Relaxed structures from a DFT study of an adatom of Si on free-standing monolayer 2H-MoSe2

They can include metastable forms and reference structures, such as a clean host or a free molecule. Learned potentials proposed many of the starting structures, and made any amorphous part.

A slab (Mo36Se72Si, net moment 2 μB), relaxed in rev-vdW-DF2:
109
Lattice="19.8217 0 0 -9.9108 17.1661 0 0 0 19" pbc="T T F"
Se 0.003 1.917 6.664
Se 3.304 1.907 6.676
Se 6.608 1.907 6.675
Se 9.91 1.907 6.675
Se 13.214 1.907 6.676
Se 16.515 1.917 6.664
Se -1.652 4.767 6.68
Se 1.652 4.771 6.676
Se 4.955 4.769 6.675
Se 8.259 4.768 6.675
Se 11.563 4.769 6.675
Se 14.866 4.772 6.676
Se -3.303 7.63 6.679
Se 0 7.63 6.679
Se 3.303 7.63 6.677
Se 6.607 7.629 6.675
Se 9.911 7.629 6.675
Se 13.216 7.63 6.677
Se -4.955 10.491 6.679
Se -1.652 10.49 6.68
Se 1.651 10.491 6.679
Se 4.953 10.488 6.676
Se 8.259 10.49 6.676
Se 11.565 10.488 6.676
Se 6.6 13.344 6.664
Se 9.918 13.344 6.664
Se -6.608 13.352 6.68
Se -3.304 13.351 6.679
Se 0 13.351 6.679
Se 3.304 13.352 6.68
Se -8.249 16.21 6.664
Se -4.953 16.211 6.676
Se -1.652 16.211 6.677
Se 1.649 16.211 6.676
Se 4.945 16.21 6.664
Se 8.259 16.213 6.693
Mo 0.033 0.019 8.335
Mo 6.608 0.001 8.349
Mo 9.91 0.001 8.349
Mo 16.485 0.019 8.335
Mo 1.65 2.864 8.347
Mo 4.957 2.862 8.347
Mo 8.259 2.861 8.348
Mo 11.561 2.862 8.347
Mo 14.868 2.864 8.347
Mo 18.17 2.853 8.348
Mo 3.304 5.722 8.349
Mo 6.607 5.722 8.348
Mo 9.911 5.722 8.348
Mo 13.214 5.722 8.349
Mo 4.956 8.582 8.349
Mo 8.259 8.581 8.347
Mo 11.562 8.582 8.349
Mo 6.604 11.444 8.347
Mo 9.915 11.444 8.347
Mo 4.963 14.309 8.347
Mo 8.259 14.267 8.335
Mo 11.555 14.309 8.347
Mo -6.605 17.163 8.347
Mo 3.302 17.163 8.347
Mo -3.305 5.722 8.351
Mo 0.002 5.722 8.351
Mo -4.955 8.583 8.351
Mo -1.652 8.582 8.352
Mo 1.651 8.583 8.351
Mo -6.608 11.443 8.35
Mo -3.304 11.444 8.352
Mo 0.001 11.444 8.352
Mo 3.304 11.443 8.35
Mo -4.955 14.306 8.35
Mo -1.652 14.305 8.351
Mo 1.651 14.307 8.35
Se 0.004 1.908 10.025
Se 3.305 1.908 10.019
Se 6.607 1.908 10.021
Se 9.911 1.908 10.021
Se 13.213 1.908 10.018
Se 16.513 1.908 10.025
Se -1.652 4.763 10.02
Se 1.653 4.769 10.022
Se 4.956 4.768 10.021
Se 8.259 4.768 10.02
Se 11.562 4.768 10.021
Se 14.865 4.769 10.022
Se -3.304 7.628 10.024
Se 0 7.629 10.024
Se 3.305 7.629 10.022
Se 6.608 7.629 10.021
Se 9.91 7.629 10.021
Se 13.213 7.629 10.022
Se -4.956 10.491 10.024
Se -1.652 10.49 10.024
Se 1.653 10.491 10.024
Se 4.956 10.489 10.022
Se 8.259 10.489 10.018
Se 11.562 10.489 10.022
Se 6.609 13.347 10.025
Se 9.909 13.347 10.025
Se -6.612 13.354 10.02
Se -3.304 13.352 10.024
Se 0.001 13.352 10.024
Se 3.308 13.354 10.02
Se -8.256 16.216 10.025
Se -4.954 16.214 10.022
Se -1.652 16.214 10.022
Se 1.651 16.214 10.022
Se 4.952 16.216 10.025
Se 8.259 16.212 9.983
Si 8.257 16.213 12.336

A slab (Mo36Se72Si, charge -1, net moment 1 μB), relaxed in rev-vdW-DF2:
109
Lattice="19.8217 0 0 -9.9108 17.1661 0 0 0 19" pbc="T T F"
Se 16.502 1.916 6.847
Se -0.011 1.909 6.911
Se 3.298 1.906 6.891
Se 6.605 1.905 6.891
Se 9.908 1.905 6.89
Se 13.213 1.907 6.888
Se -1.652 4.769 6.892
Se 1.655 4.764 6.895
Se 4.95 4.768 6.897
Se 8.256 4.769 6.891
Se 11.56 4.77 6.887
Se 14.866 4.769 6.888
Se -3.3 7.631 6.893
Se 0 7.623 6.903
Se 3.301 7.63 6.9
Se 6.605 7.631 6.893
Se 9.908 7.632 6.891
Se 13.215 7.633 6.89
Se -4.953 10.493 6.895
Se -1.649 10.49 6.898
Se 1.653 10.49 6.901
Se 4.954 10.492 6.9
Se 8.257 10.495 6.896
Se 11.564 10.494 6.891
Se -3.3 13.349 6.893
Se 0.002 13.349 6.898
Se -6.607 13.354 6.895
Se 3.309 13.354 6.903
Se 6.613 13.351 6.895
Se 9.909 13.357 6.891
Se -8.252 16.208 6.864
Se -4.958 16.211 6.896
Se -1.653 16.209 6.895
Se 1.652 16.208 6.893
Se 4.955 16.212 6.892
Se 8.252 16.221 6.911
Mo 6.607 0 8.565
Mo 13.211 0.001 8.562
Mo 16.503 0.067 8.552
Mo 18.104 2.841 8.551
Mo 1.667 2.867 8.563
Mo 4.956 2.856 8.565
Mo 8.257 2.86 8.562
Mo 11.559 2.864 8.558
Mo 14.876 2.856 8.555
Mo -3.306 5.724 8.562
Mo 0.007 5.711 8.572
Mo 3.301 5.723 8.571
Mo 6.606 5.723 8.565
Mo 9.91 5.722 8.561
Mo 13.21 5.724 8.558
Mo -4.954 8.584 8.565
Mo -1.652 8.584 8.57
Mo 1.651 8.584 8.573
Mo 4.957 8.582 8.57
Mo 8.257 8.583 8.565
Mo 11.562 8.585 8.562
Mo -6.607 11.444 8.565
Mo -3.301 11.446 8.569
Mo 0.001 11.443 8.572
Mo 3.303 11.445 8.573
Mo 6.605 11.446 8.571
Mo 9.916 11.446 8.565
Mo -8.261 14.319 8.561
Mo -4.948 14.301 8.565
Mo -1.652 14.302 8.569
Mo 1.65 14.305 8.57
Mo 4.969 14.304 8.572
Mo 8.261 14.289 8.563
Mo -9.872 17.143 8.559
Mo -6.621 17.161 8.562
Mo 0 17.164 8.565
Se 3.305 1.904 10.244
Se 6.607 1.905 10.237
Se 9.911 1.909 10.233
Se 13.216 1.911 10.232
Se -1.663 4.753 10.229
Se 1.655 4.764 10.249
Se 4.956 4.765 10.237
Se 8.26 4.769 10.235
Se 11.563 4.768 10.231
Se 14.864 4.765 10.232
Se -3.305 7.626 10.239
Se -0.002 7.622 10.242
Se 3.304 7.629 10.244
Se 6.61 7.628 10.241
Se 9.911 7.628 10.235
Se 13.213 7.628 10.233
Se -4.956 10.491 10.237
Se -1.652 10.491 10.244
Se 1.651 10.491 10.246
Se 4.956 10.49 10.244
Se 8.262 10.491 10.237
Se 11.564 10.491 10.237
Se -6.61 13.356 10.236
Se -3.302 13.35 10.244
Se -0.001 13.351 10.244
Se 3.309 13.357 10.242
Se 6.612 13.351 10.249
Se 9.914 13.352 10.244
Se -4.961 16.212 10.236
Se -1.653 16.213 10.237
Se 1.654 16.215 10.239
Se 4.963 16.23 10.229
Se -0.049 1.878 10.3
Se 16.522 1.905 10.28
Se -8.261 16.213 10.256
Se 8.261 16.27 10.301
Si 18.97 0.496 12.153

A slab (Mo36Se72Si, charge -2), relaxed in r2SCAN+rVV10:
109
Lattice="19.822 0 0 -9.911 17.1663 0 0 0 19" pbc="T T F"
Se 0.003 1.937 6.703
Se 3.298 1.914 6.736
Se 6.609 1.915 6.738
Se 9.916 1.915 6.738
Se 13.227 1.914 6.736
Se 16.522 1.936 6.702
Se -1.649 4.777 6.747
Se 1.65 4.784 6.738
Se 4.955 4.781 6.737
Se 8.262 4.78 6.739
Se 11.57 4.78 6.737
Se 14.874 4.783 6.74
Se -3.298 7.644 6.746
Se 0 7.644 6.747
Se 3.302 7.643 6.746
Se 6.608 7.644 6.737
Se 9.916 7.644 6.737
Se 13.222 7.644 6.746
Se -4.948 10.503 6.746
Se 1.651 10.503 6.746
Se 4.953 10.504 6.738
Se 8.262 10.512 6.735
Se 11.571 10.504 6.739
Se -6.607 13.365 6.747
Se -3.3 13.359 6.747
Se 0.002 13.359 6.746
Se 3.309 13.365 6.747
Se 6.595 13.355 6.701
Se 9.929 13.355 6.701
Se -8.242 16.215 6.701
Se -4.952 16.219 6.739
Se -1.649 16.219 6.745
Se 1.654 16.219 6.739
Se 4.943 16.215 6.701
Se 8.262 16.224 6.745
Se -1.649 10.502 6.751
Mo 0.052 0.039 8.35
Mo 16.472 0.039 8.35
Mo 8.262 14.26 8.349
Mo 6.609 0.011 8.397
Mo 9.915 0.011 8.397
Mo 13.229 -0.001 8.387
Mo 18.173 2.848 8.386
Mo 1.638 2.871 8.386
Mo 4.957 2.873 8.391
Mo 8.262 2.869 8.394
Mo 11.567 2.873 8.391
Mo 14.887 2.869 8.387
Mo -3.301 5.739 8.4
Mo 0.003 5.738 8.4
Mo 3.306 5.731 8.396
Mo 6.607 5.735 8.393
Mo 9.917 5.735 8.393
Mo 13.218 5.732 8.397
Mo -4.947 8.598 8.404
Mo -1.649 8.595 8.407
Mo 1.65 8.598 8.404
Mo 4.959 8.597 8.396
Mo 8.262 8.596 8.39
Mo 11.565 8.596 8.396
Mo -6.6 11.453 8.399
Mo -3.301 11.456 8.407
Mo 0.004 11.456 8.407
Mo 3.302 11.453 8.399
Mo 6.605 11.472 8.386
Mo 9.92 11.472 8.386
Mo -4.949 14.315 8.4
Mo -1.649 14.312 8.404
Mo 1.65 14.315 8.4
Mo 4.981 14.33 8.385
Mo 11.543 14.33 8.385
Mo -6.616 17.164 8.387
Se 3.295 1.913 10.043
Se 13.229 1.913 10.043
Se -1.649 4.759 10.047
Se 8.262 4.78 10.049
Se 6.612 7.645 10.05
Se 8.262 10.515 10.042
Se -6.623 13.374 10.046
Se 3.325 13.374 10.046
Se -0.002 1.893 10.057
Se 6.606 1.919 10.05
Se 9.918 1.919 10.051
Se 16.526 1.892 10.058
Se 1.65 4.771 10.053
Se 4.957 4.777 10.051
Se 11.567 4.777 10.051
Se 14.874 4.771 10.053
Se -3.3 7.639 10.063
Se 0.002 7.639 10.063
Se 3.308 7.64 10.053
Se 9.912 7.644 10.05
Se 13.216 7.64 10.053
Se -4.955 10.504 10.064
Se -1.649 10.502 10.064
Se 1.657 10.504 10.063
Se 4.965 10.511 10.052
Se 11.56 10.511 10.052
Se -3.303 13.364 10.063
Se 0.005 13.364 10.063
Se 6.632 13.381 10.057
Se 9.892 13.38 10.057
Se -8.282 16.234 10.059
Se -4.963 16.225 10.052
Se -1.649 16.226 10.054
Se 1.666 16.225 10.053
Se 4.984 16.233 10.058
Se 8.263 16.223 10.105
Si 8.263 16.209 12.299

A slab (Mo36Se72Si, charge -2), relaxed in rev-vdW-DF2:
109
Lattice="19.8217 0 0 -9.9108 17.1661 0 0 0 19" pbc="T T F"
Se 0.001 1.922 6.681
Se 3.294 1.902 6.723
Se 6.606 1.904 6.721
Se 9.912 1.904 6.721
Se 13.224 1.902 6.722
Se 16.517 1.922 6.681
Se -1.652 4.762 6.733
Se 1.648 4.771 6.722
Se 4.952 4.769 6.721
Se 8.259 4.768 6.723
Se 11.566 4.769 6.721
Se 14.87 4.771 6.722
Se -3.3 7.632 6.729
Se -0.003 7.632 6.729
Se 3.3 7.631 6.731
Se 6.605 7.631 6.721
Se 9.913 7.632 6.721
Se 13.219 7.631 6.731
Se -4.951 10.491 6.729
Se -1.652 10.49 6.735
Se 1.648 10.491 6.729
Se 4.951 10.492 6.722
Se 8.259 10.502 6.722
Se 11.567 10.492 6.721
Se -3.303 13.347 6.729
Se -0.001 13.347 6.729
Se 6.595 13.343 6.679
Se 9.923 13.343 6.679
Se -6.612 13.354 6.733
Se 3.309 13.354 6.732
Se -8.245 16.205 6.68
Se -4.955 16.208 6.722
Se -1.652 16.208 6.731
Se 1.651 16.207 6.722
Se 4.942 16.205 6.68
Se 8.259 16.212 6.725
Mo 0.05 0.027 8.349
Mo 16.468 0.028 8.349
Mo 8.259 14.248 8.348
Mo 6.604 0.001 8.396
Mo 9.915 0.001 8.396
Mo 18.17 2.825 8.383
Mo 1.631 2.858 8.386
Mo 4.957 2.861 8.39
Mo 8.259 2.858 8.393
Mo 11.562 2.862 8.39
Mo 14.887 2.858 8.386
Mo -3.307 5.727 8.398
Mo 0.003 5.726 8.398
Mo 3.303 5.718 8.396
Mo 6.604 5.724 8.393
Mo 9.914 5.724 8.393
Mo 13.215 5.718 8.396
Mo -4.95 8.586 8.403
Mo -1.652 8.581 8.406
Mo 1.646 8.586 8.403
Mo 4.958 8.585 8.396
Mo 8.259 8.582 8.39
Mo 11.56 8.585 8.395
Mo -6.605 11.438 8.398
Mo -3.304 11.444 8.406
Mo 0.001 11.444 8.406
Mo 3.301 11.439 8.398
Mo 6.599 11.464 8.385
Mo 9.92 11.464 8.385
Mo -4.95 14.305 8.398
Mo -1.652 14.298 8.403
Mo 1.646 14.305 8.398
Mo 4.987 14.322 8.382
Mo 11.531 14.322 8.382
Mo -6.62 17.149 8.386
Mo 3.317 17.149 8.385
Se -0.007 1.877 10.077
Se 3.291 1.9 10.056
Se 6.604 1.908 10.067
Se 9.915 1.908 10.066
Se 13.227 1.9 10.056
Se 16.525 1.877 10.077
Se -1.652 4.743 10.058
Se 1.647 4.758 10.068
Se 4.954 4.765 10.066
Se 8.259 4.768 10.065
Se 11.564 4.765 10.066
Se 14.871 4.758 10.068
Se -3.303 7.626 10.079
Se -0.001 7.626 10.079
Se 3.306 7.628 10.067
Se 6.61 7.632 10.066
Se 9.908 7.633 10.066
Se 13.212 7.628 10.067
Se -4.958 10.492 10.078
Se -1.652 10.49 10.079
Se 1.654 10.492 10.078
Se 4.963 10.5 10.068
Se 8.259 10.505 10.055
Se 11.556 10.5 10.068
Se -6.629 13.363 10.057
Se -3.307 13.352 10.078
Se 0.003 13.352 10.078
Se 3.326 13.363 10.057
Se 6.63 13.372 10.077
Se 9.888 13.372 10.077
Se -8.287 16.221 10.078
Se -4.966 16.213 10.068
Se -1.652 16.215 10.067
Se 1.663 16.213 10.068
Se 4.984 16.221 10.077
Se 8.259 16.211 10.086
Si 8.256 16.214 12.321
